Relaxed surfaces of LiMgTeBr (Pca21)

Miller indices refer to the conventional cell with roughly a = 7.6 Å, b = 8.6 Å, c = 7.1 Å. A slab's termination, or an adsorbate's site, needn't be the most stable one. Unless it was free, the lattice is the bulk crystal's, which may come from another functional.

A (010) slab (8 Br, 8 Li, 8 Mg and 8 Te atoms), relaxed in r2SCAN+rVV10:
32
Lattice="7.1336 0 0 0 7.508 0 0 0 29.8461" pbc="T T F"
Br 2.763 0.499 7.224
Br 6.329 3.255 7.224
Li 0.456 1.19 7.708
Li 4.023 2.564 7.708
Te 2.633 4.23 9.293
Te 6.2 7.032 9.293
Mg 7.014 4.414 9.443
Mg 3.447 6.848 9.443
Mg 7.014 0.633 11.674
Mg 3.447 3.121 11.674
Te 2.635 0.493 11.822
Te 6.202 3.261 11.822
Br 2.704 4.315 13.909
Br 6.271 6.947 13.909
Li 0.123 4.551 13.961
Li 3.689 6.712 13.961
Br 2.704 0.561 15.938
Li 0.123 0.796 15.885
Li 3.689 2.958 15.885
Br 6.271 3.193 15.938
Te 2.635 4.247 18.024
Te 6.202 7.015 18.024
Mg 7.014 4.387 18.172
Mg 3.447 6.875 18.172
Mg 7.014 0.66 20.403
Mg 3.447 3.094 20.403
Te 2.633 0.476 20.553
Te 6.2 3.278 20.553
Li 0.456 4.944 22.138
Li 4.023 6.318 22.138
Br 2.763 4.253 22.623
Br 6.329 7.009 22.623
